Relaxed structures: Pm-3m SrTiO3(110) on P-4m2 AlGaAs2(100) [zincblende (110)]

1 cell of SrTiO3(110) on 1 of AlGaAs2(100), with [001] along [010]; the film is strained by +2.8% and +2.4% in the plane and −1.4% along its normal. The learned potential PET-MAD placed the film on the substrate, for up to three pairs of terminations. DFT then relaxed up to 6 Å on each side of the interface, with the rest of the substrate held and the rest of the film rigid, and the same atoms of each slab alone.

The strained slab of Pm-3m SrTiO3(110) alone (21 O, 7 Sr and 7 Ti atoms), relaxed in r2SCAN+rVV10:
35
Lattice="3.9959 0 0 0 5.6719 0 0 0 32" pbc="T T F"
O 1.905 4.143 6.814
O 3.909 2.367 7.825
Sr 3.896 5.391 7.826
Ti 1.897 2.765 7.873
O 1.913 0.811 8.987
O 1.909 3.708 9.41
O 3.93 5.343 10.545
Ti 1.841 5.434 10.532
Sr 3.888 2.575 10.597
O 1.912 1.174 11.824
O 1.917 3.999 11.98
Ti 1.905 2.571 13.267
O 3.903 2.571 13.267
Sr 3.903 5.406 13.267
O 1.905 1.153 14.627
O 1.905 3.989 14.627
Sr 3.903 2.571 15.988
Ti 1.905 5.406 15.988
O 3.903 5.406 15.988
O 1.905 1.153 17.348
O 1.905 3.989 17.348
Ti 1.905 2.571 18.709
O 3.903 2.571 18.709
Sr 3.903 5.406 18.709
O 1.905 1.153 20.069
O 1.905 3.989 20.069
Sr 3.91 2.619 21.399
O 3.899 5.393 21.425
Ti 1.921 5.473 21.436
O 1.909 3.779 22.617
O 1.904 0.896 22.947
Sr 3.908 5.483 24.136
O 3.901 2.422 24.215
Ti 1.916 2.853 24.155
O 1.907 4.244 25.193

The interface (6 Al, 12 As, 6 Ga, 21 O, 7 Sr and 7 Ti atoms), relaxed in r2SCAN+rVV10:
59
Lattice="3.9959 0 0 0 5.6719 0 0 0 56" pbc="T T F"
As 3.987 1.241 6.83
Al 1.989 2.427 7.487
Ga 0 0.022 8.977
As 1.997 4.26 9.069
As 3.993 1.405 11.043
Al 1.996 2.828 11.069
Ga 0 0 13.054
As 1.998 4.251 13.054
As 0 1.421 15.052
Al 1.998 2.836 15.052
Ga 0 0 17.05
As 1.998 4.251 17.05
As 0 1.421 19.048
Al 1.998 2.836 19.048
Ga 0 0 21.046
As 1.998 4.251 21.046
As 0 1.421 23.044
Al 1.998 2.836 23.044
As 2.002 4.247 25.044
Ga 0.004 5.667 25.043
As 0.009 1.435 27.029
Al 2.008 2.856 27.072
Ga 0.013 5.561 28.907
As 2.012 4.142 29.13
O 3.964 0.864 30.612
Sr 1.903 2.262 31.649
Ti 3.82 5.329 31.999
O 1.984 5.244 32.126
O 3.966 3.508 32.83
O 3.958 0.852 33.369
O 1.984 2.502 34.524
Ti 3.847 2.551 34.472
Sr 1.909 5.441 34.636
O 3.947 4.014 35.753
O 3.953 1.163 35.946
Sr 1.938 2.546 37.231
O 1.938 5.382 37.231
Ti 3.935 5.382 37.231
O 3.935 1.128 38.592
O 3.935 3.964 38.592
O 1.938 2.546 39.952
Ti 3.935 2.546 39.952
Sr 1.938 5.382 39.952
O 3.935 1.128 41.312
O 3.935 3.964 41.312
Sr 1.938 2.546 42.673
O 1.938 5.382 42.673
Ti 3.935 5.382 42.673
O 3.935 1.128 44.033
O 3.935 3.964 44.033
O 1.933 2.532 45.389
Ti 3.951 2.613 45.4
Sr 1.944 5.431 45.363
O 3.939 0.919 46.581
O 3.934 3.708 46.911
Sr 1.942 2.623 48.1
Ti 3.946 5.665 48.119
O 1.935 5.233 48.179
O 3.937 1.384 49.157
